Relaxed structures: P63mc BeO(10-10) on F-43m SiC(100)

5 cells of BeO(10-10) on 6 of SiC(100), with [0001] along [001]; the film is strained by −0.4% and −2.9% in the plane and +0.9% along its normal. The learned potential PET-MAD placed the film on the substrate, for up to three pairs of terminations. DFT then relaxed up to 6 Å on each side of the interface, with the rest of the substrate held and the rest of the film rigid, and the same atoms of each slab alone.

The interface (70 Be, 54 C, 70 O and 54 Si atoms), relaxed in r2SCAN+rVV10:
248
Lattice="3.0762 3.0762 0 -9.2285 9.2285 0 0 0 50.4" pbc="T T F"
Si 1.528 1.548 7.278
Si -1.548 4.625 7.278
Si -4.624 7.701 7.278
C 1.538 2.413 8.921
C -1.538 3.746 8.917
C -1.538 5.489 8.921
C -4.614 6.822 8.917
C -4.614 8.565 8.921
C -7.69 9.898 8.917
Si 0 0.004 9.858
Si -3.076 3.081 9.858
Si -0.001 3.078 9.858
Si -6.152 6.157 9.858
Si -3.078 6.155 9.858
Si -6.154 9.231 9.858
C -0.082 1.541 10.963
C -3.158 4.617 10.963
C 0.082 4.617 10.962
C -6.234 7.693 10.963
C -2.994 7.693 10.962
C -6.071 10.769 10.962
Si 1.538 1.54 12.024
Si -1.539 4.617 12.024
Si -4.615 7.693 12.024
Si -1.538 1.54 12.095
Si -4.615 4.616 12.095
Si -7.691 7.692 12.095
C -1.538 3.093 13.144
C 1.538 3.063 13.144
C -1.538 6.139 13.144
C -4.615 6.169 13.144
C -7.691 9.245 13.144
C -4.615 9.216 13.144
Si 0 0 14.23
Si -3.076 3.076 14.23
Si 0 3.076 14.23
Si -6.152 6.152 14.23
Si -3.076 6.152 14.23
Si -6.152 9.229 14.23
C 0 1.538 15.317
C -3.076 4.614 15.317
C 0 4.614 15.317
C -6.152 7.69 15.317
C -3.076 7.69 15.317
C -6.152 10.767 15.317
Si -1.538 1.538 16.405
Si 1.538 1.538 16.405
Si -4.614 4.614 16.405
Si -1.538 4.614 16.405
Si -7.69 7.69 16.405
Si -4.614 7.69 16.405
C -1.538 3.076 17.493
C 1.538 3.076 17.493
C -4.614 6.152 17.493
C -1.538 6.152 17.493
C -7.69 9.229 17.493
C -4.614 9.229 17.493
Si 0 0 18.58
Si -3.076 3.076 18.58
Si 0 3.076 18.58
Si -6.152 6.152 18.58
Si -3.076 6.152 18.58
Si -6.152 9.229 18.58
C 0 1.538 19.668
C -3.076 4.614 19.668
C 0 4.614 19.668
C -6.152 7.69 19.668
C -3.076 7.69 19.668
C -6.152 10.767 19.668
Si -1.538 1.538 20.755
Si 1.538 1.538 20.755
Si -4.614 4.614 20.755
Si -1.538 4.614 20.755
Si -7.69 7.69 20.755
Si -4.614 7.69 20.755
C -1.53 3.066 21.845
C -4.613 6.151 21.837
C -1.533 6.154 21.834
C -4.626 9.239 21.844
C 1.543 3.079 21.851
C -7.702 9.226 21.855
Si 0.008 3.075 22.938
Si 0.002 6.141 22.923
Si -6.156 6.157 22.915
Si -3.068 6.151 22.915
Si -6.166 9.237 22.939
Si 3.069 3.08 22.961
C -3.055 4.603 23.991
C -0.007 4.605 24.02
C -6.144 7.691 24.009
C -3.086 7.7 23.985
C 0.011 1.55 24.058
C -6.187 10.765 24.064
Si -4.608 4.62 25.039
Si -1.549 1.567 25.11
Si -1.54 4.599 25.134
Si -4.605 7.686 25.116
Si -4.605 10.748 25.083
Si 1.505 1.575 25.227
C -1.464 6.21 26.123
C -4.669 6.101 26.172
C -4.529 9.254 26.194
C -1.636 3.003 26.287
C 1.553 3.222 26.267
C -7.767 9.073 26.294
Si -3.055 6.148 26.761
Si -6.142 9.285 26.839
Si -0.054 3.207 27.042
Be 0.433 5.661 28.013
Be -3.562 9.176 27.988
Be 2.085 3.565 28.15
Be -5.148 11.257 28.176
O -0.656 4.36 28.309
O -2.74 6.22 28.431
Be -1.537 7.35 28.363
O -6.294 10.003 28.357
O 0.838 2.501 28.473
O -4.547 8.055 28.491
O -3.253 3.766 29.005
O -6.999 7.506 29.002
O -1.472 1.905 29.066
Be -2.066 4.871 29.06
O -5.18 5.556 29.076
O -8.895 9.308 29.056
Be -7.746 10.438 29.094
Be -4.115 6.755 29.174
Be -5.791 8.561 29.201
Be -0.36 3.035 29.308
Be 1.218 4.597 30.624
O -1.754 5.276 30.614
Be -0.596 6.443 30.621
Be -2.495 8.28 30.622
Be -4.312 10.144 30.598
O -7.33 10.815 30.639
Be -6.172 11.976 30.627
O 0.06 3.447 30.742
O -3.635 7.109 30.7
O -5.478 8.993 30.699
O -0.557 0.974 31.444
O -2.393 2.829 31.442
O -4.237 4.653 31.432
Be -3.082 5.817 31.436
O -6.098 6.518 31.434
O -7.942 8.364 31.432
Be 0.611 2.119 31.466
Be -1.247 3.994 31.472
Be -4.931 7.67 31.462
Be -6.784 9.523 31.45
O 0.986 2.514 32.991
Be 2.143 3.675 33.003
O -0.86 4.36 32.991
Be 0.298 5.52 33.003
O -2.706 6.205 32.991
Be -1.548 7.366 33.003
O -4.551 8.051 32.991
Be -3.393 9.212 33.003
O -6.397 9.897 32.991
Be -5.239 11.057 33.003
O -1.476 1.899 33.803
Be -0.317 3.059 33.79
O -3.321 3.744 33.803
Be -2.163 4.905 33.79
O -5.167 5.59 33.803
Be -4.009 6.75 33.79
O -7.013 7.436 33.803
Be -5.854 8.596 33.79
O -8.858 9.282 33.803
Be -7.7 10.442 33.79
O 0.063 3.437 35.34
O -1.783 5.282 35.34
O -3.628 7.128 35.34
O -5.474 8.974 35.34
O -7.32 10.82 35.34
Be 1.221 4.598 35.352
Be -0.625 6.443 35.352
Be -2.471 8.289 35.352
Be -4.316 10.135 35.352
Be -6.162 11.98 35.352
Be 0.606 2.136 36.139
Be -1.24 3.982 36.139
Be -3.086 5.827 36.139
Be -4.932 7.673 36.139
Be -6.777 9.519 36.139
O -0.553 0.976 36.152
O -2.398 2.822 36.152
O -4.244 4.667 36.152
O -6.09 6.513 36.152
O -7.935 8.359 36.152
O 0.986 2.514 37.689
Be 2.143 3.675 37.702
O -0.86 4.36 37.689
Be 0.298 5.52 37.702
O -2.706 6.205 37.689
Be -1.548 7.366 37.702
O -4.551 8.051 37.689
Be -3.393 9.212 37.702
O -6.397 9.897 37.689
Be -5.239 11.057 37.702
O -1.476 1.899 38.501
Be -0.317 3.059 38.488
O -3.321 3.744 38.501
Be -2.163 4.905 38.488
O -5.167 5.59 38.501
Be -4.009 6.75 38.488
O -7.013 7.436 38.501
Be -5.854 8.596 38.488
O -8.858 9.282 38.501
Be -7.7 10.442 38.488
O 0.066 3.44 40.036
O -1.78 5.286 40.036
O -3.625 7.132 40.036
O -5.471 8.977 40.036
O -7.317 10.823 40.036
Be 1.228 4.603 40.059
Be -0.617 6.449 40.059
Be -2.463 8.294 40.059
Be -4.309 10.14 40.059
Be -6.154 11.986 40.059
O -0.549 0.98 40.838
Be 0.596 2.125 40.789
O -2.395 2.826 40.838
Be -1.25 3.97 40.789
O -4.24 4.671 40.838
Be -3.095 5.816 40.789
O -6.086 6.517 40.838
Be -4.941 7.662 40.789
O -7.932 8.363 40.838
Be -6.787 9.508 40.789
O 0.99 2.518 42.405
O -0.856 4.364 42.405
O -2.701 6.21 42.405
O -4.547 8.055 42.405
O -6.393 9.901 42.405
Be 2.152 3.681 42.491
Be 0.306 5.526 42.491
Be -1.54 7.372 42.491
Be -3.385 9.218 42.491
Be -5.231 11.063 42.491
Be -0.418 2.956 42.915
Be -2.264 4.801 42.915
Be -4.11 6.647 42.915
Be -5.955 8.493 42.915
Be -7.801 10.338 42.915
O -1.46 1.914 43.162
O -3.306 3.76 43.162
O -5.151 5.606 43.162
O -6.997 7.452 43.162
O -8.843 9.297 43.162

The strained slab of P63mc BeO(10-10) alone (70 Be and 70 O atoms), relaxed in r2SCAN+rVV10:
140
Lattice="3.0762 3.0762 0 -9.2285 9.2285 0 0 0 28" pbc="T T F"
O 0.972 2.543 6.576
O -0.873 4.389 6.576
O -2.719 6.235 6.576
O -4.564 8.081 6.576
O -6.41 9.926 6.576
Be 2.013 3.584 6.811
Be 0.167 5.429 6.811
Be -1.679 7.275 6.811
Be -3.524 9.121 6.811
Be -5.37 10.966 6.811
Be -0.339 3.078 7.238
Be -2.185 4.923 7.238
Be -4.03 6.769 7.238
Be -5.876 8.615 7.238
Be -7.722 10.46 7.238
O -1.504 1.913 7.325
O -3.349 3.759 7.325
O -5.195 5.605 7.326
O -7.04 7.451 7.326
O -8.886 9.296 7.326
O 0.037 3.454 8.904
Be 1.183 4.601 8.946
O -1.808 5.299 8.903
Be -0.662 6.446 8.946
O -3.655 7.145 8.903
Be -2.508 8.291 8.946
O -5.5 8.991 8.904
Be -4.354 10.137 8.946
O -7.346 10.836 8.904
Be -6.199 11.983 8.946
O -0.58 0.992 9.703
Be 0.586 2.157 9.682
O -2.425 2.838 9.704
Be -1.259 4.003 9.681
O -4.271 4.684 9.704
Be -3.105 5.849 9.681
O -6.116 6.529 9.704
Be -4.951 7.694 9.681
O -7.962 8.375 9.703
Be -6.797 9.54 9.682
O 0.958 2.528 11.245
O -0.888 4.374 11.245
O -2.733 6.219 11.245
O -4.579 8.065 11.245
O -6.425 9.911 11.245
Be 2.116 3.689 11.257
Be 0.27 5.534 11.257
Be -1.576 7.38 11.257
Be -3.421 9.226 11.257
Be -5.267 11.071 11.257
Be -0.345 3.073 12.044
Be -2.191 4.919 12.044
Be -4.037 6.764 12.044
Be -5.882 8.61 12.044
Be -7.728 10.456 12.044
O -1.503 1.913 12.057
O -3.349 3.758 12.057
O -5.195 5.604 12.057
O -7.04 7.45 12.057
O -8.886 9.296 12.057
O 0.035 3.451 13.594
Be 1.193 4.612 13.606
O -1.811 5.296 13.594
Be -0.653 6.457 13.606
O -3.656 7.142 13.594
Be -2.498 8.303 13.606
O -5.502 8.988 13.594
Be -4.344 10.149 13.606
O -7.348 10.834 13.594
Be -6.19 11.994 13.606
O -0.58 0.99 14.406
Be 0.578 2.15 14.393
O -2.426 2.836 14.406
Be -1.268 3.996 14.393
O -4.272 4.681 14.406
Be -3.114 5.841 14.393
O -6.118 6.527 14.406
Be -4.959 7.687 14.393
O -7.963 8.373 14.406
Be -6.805 9.533 14.393
O 0.958 2.528 15.943
O -0.888 4.374 15.943
O -2.733 6.219 15.943
O -4.579 8.065 15.943
O -6.425 9.911 15.943
Be 2.116 3.689 15.955
Be 0.27 5.534 15.955
Be -1.576 7.38 15.955
Be -3.421 9.226 15.955
Be -5.267 11.071 15.955
Be -0.345 3.073 16.742
Be -2.191 4.919 16.742
Be -4.037 6.764 16.742
Be -5.882 8.61 16.742
Be -7.728 10.456 16.742
O -1.503 1.913 16.755
O -3.349 3.758 16.755
O -5.195 5.604 16.755
O -7.04 7.45 16.755
O -8.886 9.296 16.755
O 0.038 3.454 18.29
Be 1.2 4.617 18.312
O -1.807 5.3 18.29
Be -0.645 6.463 18.312
O -3.653 7.146 18.29
Be -2.491 8.309 18.312
O -5.499 8.991 18.29
Be -4.337 10.154 18.312
O -7.344 10.837 18.29
Be -6.182 12 18.312
Be 0.568 2.139 19.042
Be -1.278 3.985 19.042
Be -3.123 5.83 19.042
Be -4.969 7.676 19.042
Be -6.815 9.522 19.042
O -0.577 0.994 19.091
O -2.422 2.84 19.091
O -4.268 4.686 19.091
O -6.114 6.531 19.091
O -7.96 8.377 19.091
O 0.962 2.532 20.659
Be 2.124 3.695 20.745
O -0.884 4.378 20.659
Be 0.278 5.54 20.745
O -2.729 6.224 20.659
Be -1.567 7.386 20.745
O -4.575 8.069 20.659
Be -3.413 9.232 20.745
O -6.421 9.915 20.659
Be -5.259 11.078 20.745
Be -0.446 2.97 21.169
Be -2.292 4.815 21.169
Be -4.138 6.661 21.169
Be -5.983 8.507 21.169
Be -7.829 10.352 21.169
O -1.488 1.928 21.416
O -3.333 3.774 21.416
O -5.179 5.62 21.416
O -7.025 7.465 21.416
O -8.87 9.311 21.416

The interface (70 Be, 54 C, 70 O and 54 Si atoms), relaxed in r2SCAN+rVV10:
248
Lattice="3.0762 3.0762 0 -9.2285 9.2285 0 0 0 50.4" pbc="T T F"
C -1.539 3.111 7.409
C -4.616 6.187 7.409
C -7.692 9.264 7.409
Si -2.813 3.08 8.568
Si -0.267 3.081 8.566
Si -5.89 6.156 8.568
Si -3.343 6.157 8.566
Si -8.966 9.232 8.568
Si -6.419 9.233 8.566
C -0.004 1.541 9.617
C -3.08 4.617 9.617
C 0.003 4.617 9.617
C -6.156 7.693 9.617
C -3.073 7.693 9.617
C -6.149 10.769 9.617
Si 1.538 1.551 10.715
Si -1.538 4.627 10.715
Si 1.539 4.606 10.717
Si -4.614 7.704 10.715
Si -1.537 7.682 10.717
Si -4.614 10.758 10.717
C -1.54 3.078 11.79
C 1.538 3.078 11.795
C -4.616 6.154 11.79
C -1.538 6.154 11.795
C -7.692 9.23 11.79
C -4.614 9.23 11.795
Si 0 0 12.887
Si -3.076 3.077 12.887
Si -0.002 3.076 12.886
Si -6.152 6.153 12.887
Si -3.078 6.153 12.886
Si -6.154 9.229 12.886
C 0 1.538 13.965
C -3.076 4.614 13.965
C 0 4.614 13.965
C -6.152 7.69 13.965
C -3.076 7.69 13.965
C -6.152 10.767 13.965
Si -1.538 1.538 15.053
Si 1.538 1.538 15.053
Si -4.614 4.614 15.053
Si -1.538 4.614 15.053
Si -7.69 7.69 15.053
Si -4.614 7.69 15.053
C -1.538 3.076 16.14
C 1.538 3.076 16.14
C -4.614 6.152 16.14
C -1.538 6.152 16.14
C -7.69 9.229 16.14
C -4.614 9.229 16.14
Si 0 0 17.228
Si -3.076 3.076 17.228
Si 0 3.076 17.228
Si -6.152 6.152 17.228
Si -3.076 6.152 17.228
Si -6.152 9.229 17.228
C 0 1.538 18.316
C -3.076 4.614 18.316
C 0 4.614 18.316
C -6.152 7.69 18.316
C -3.076 7.69 18.316
C -6.152 10.767 18.316
Si -1.538 1.538 19.403
Si 1.538 1.538 19.403
Si -4.614 4.614 19.403
Si -1.538 4.614 19.403
Si -7.69 7.69 19.403
Si -4.614 7.69 19.403
C -1.538 3.076 20.491
C 1.538 3.076 20.491
C -4.614 6.152 20.491
C -1.538 6.152 20.491
C -7.69 9.229 20.491
C -4.614 9.229 20.491
Si -3.074 3.083 21.588
Si -0.017 3.074 21.596
Si 3.072 3.077 21.594
Si -6.142 6.146 21.555
Si -3.061 6.157 21.573
Si -6.159 9.222 21.566
C -6.127 7.68 22.628
C -3.057 7.706 22.638
C -0.033 1.534 22.733
C -3.043 4.629 22.659
C -0.015 4.606 22.68
C -6.181 10.755 22.679
Si -4.577 4.655 23.717
Si -4.583 7.686 23.725
Si -4.579 10.702 23.673
Si 1.512 1.514 23.801
Si -1.537 4.627 23.807
Si 1.455 4.601 23.814
C -7.722 9.143 24.727
C -4.576 6.191 24.825
C -1.516 6.245 24.78
C -4.563 9.21 24.815
C -1.578 3.057 24.876
C 1.381 3.068 25.138
Si -6.192 9.23 25.747
Si -3.018 6.264 25.876
Si -5.969 11.683 25.909
Si -3.136 3.175 25.991
Si -6.071 6.098 25.962
Si -0.287 2.52 26.082
C 2.164 3.81 26.422
C -2.93 4.769 26.862
C -6.454 7.808 26.942
O -0.194 2.961 27.819
Be 1.067 4.068 27.985
Be -0.879 5.9 28.129
O -2.144 4.792 28.171
O -5.734 8.437 28.196
Be -4.503 9.777 28.189
Be -2.828 7.732 28.314
O -7.583 10.346 28.262
O -3.921 6.669 28.396
Be -6.531 11.451 28.397
Be 0.342 1.6 28.935
Be -1.554 3.454 28.851
O 0.434 5.341 28.918
O 2.231 3.577 29.047
Be -3.455 5.326 28.998
O -1.471 7.189 29.004
Be -7.082 9.053 28.984
O -3.316 9.11 29.031
O -5.165 10.956 29.036
Be -5.192 7.15 29.055
O -1.148 3.836 30.431
O 0.674 2.03 30.507
Be 0.017 4.999 30.493
Be -1.854 6.823 30.549
O -6.692 9.392 30.549
Be 1.832 3.188 30.572
O -3.008 5.668 30.569
O -4.864 7.559 30.595
Be -3.701 8.699 30.578
Be -5.539 10.546 30.585
Be -0.623 2.559 31.31
Be -2.457 4.376 31.312
O 1.295 4.477 31.349
Be -4.304 6.23 31.347
O -0.532 6.284 31.327
O -2.39 8.146 31.347
Be -8.003 9.944 31.328
Be -6.16 8.09 31.355
O -4.24 10.01 31.361
O -6.089 11.86 31.354
O -0.237 2.925 32.882
Be 0.921 4.085 32.895
O -2.082 4.77 32.882
Be -0.924 5.931 32.895
O -3.928 6.616 32.882
Be -2.77 7.777 32.895
O -5.774 8.462 32.882
Be -4.616 9.622 32.895
O -7.619 10.307 32.882
Be -6.462 11.468 32.895
Be 0.306 1.624 33.681
Be -1.54 3.47 33.681
O 2.224 3.54 33.694
Be -3.385 5.315 33.681
O 0.378 5.386 33.694
Be -5.231 7.161 33.681
O -1.468 7.231 33.694
Be -7.077 9.007 33.681
O -3.313 9.077 33.694
O -5.159 10.923 33.694
O 0.686 2.002 35.232
Be 1.844 3.162 35.244
O -1.159 3.847 35.232
Be -0.002 5.008 35.244
O -3.005 5.693 35.232
Be -1.847 6.854 35.244
O -4.851 7.539 35.232
Be -3.693 8.7 35.244
O -6.697 9.384 35.232
Be -5.539 10.545 35.244
Be -0.617 2.547 36.031
Be -2.462 4.392 36.031
O 1.301 4.463 36.044
Be -4.308 6.238 36.031
O -0.545 6.308 36.044
Be -6.154 8.084 36.031
O -2.39 8.154 36.044
Be -8 9.93 36.031
O -4.236 10 36.044
O -6.082 11.845 36.044
O -0.237 2.925 37.581
Be 0.921 4.085 37.593
O -2.082 4.77 37.581
Be -0.924 5.931 37.593
O -3.928 6.616 37.581
Be -2.77 7.777 37.593
O -5.774 8.462 37.581
Be -4.616 9.622 37.593
O -7.619 10.307 37.581
Be -6.462 11.468 37.593
Be 0.306 1.624 38.38
Be -1.54 3.47 38.38
O 2.224 3.54 38.393
Be -3.385 5.315 38.38
O 0.378 5.386 38.393
Be -5.231 7.161 38.38
O -1.468 7.231 38.393
Be -7.077 9.007 38.38
O -3.313 9.077 38.393
O -5.159 10.923 38.393
O 0.689 2.005 39.928
Be 1.852 3.168 39.95
O -1.156 3.851 39.928
Be 0.006 5.014 39.95
O -3.002 5.697 39.928
Be -1.84 6.859 39.95
O -4.848 7.542 39.928
Be -3.686 8.705 39.95
O -6.693 9.388 39.928
Be -5.531 10.551 39.95
Be -0.626 2.535 40.68
Be -2.472 4.381 40.68
O 1.305 4.467 40.729
Be -4.318 6.227 40.68
O -0.541 6.312 40.729
Be -6.164 8.072 40.68
O -2.386 8.158 40.729
Be -8.009 9.918 40.68
O -4.232 10.004 40.729
O -6.078 11.85 40.729
O -0.232 2.929 42.296
O -2.078 4.774 42.296
O -3.924 6.62 42.296
O -5.769 8.466 42.296
O -7.615 10.312 42.296
Be 0.929 4.091 42.383
Be -0.916 5.937 42.383
Be -2.762 7.783 42.383
Be -4.608 9.628 42.383
Be -6.453 11.474 42.383
Be 0.205 1.521 42.807
Be -1.641 3.366 42.807
Be -3.486 5.212 42.807
Be -5.332 7.058 42.807
Be -7.178 8.903 42.807
O 2.24 3.555 43.053
O 0.394 5.401 43.053
O -1.452 7.247 43.053
O -3.297 9.092 43.053
O -5.143 10.938 43.053
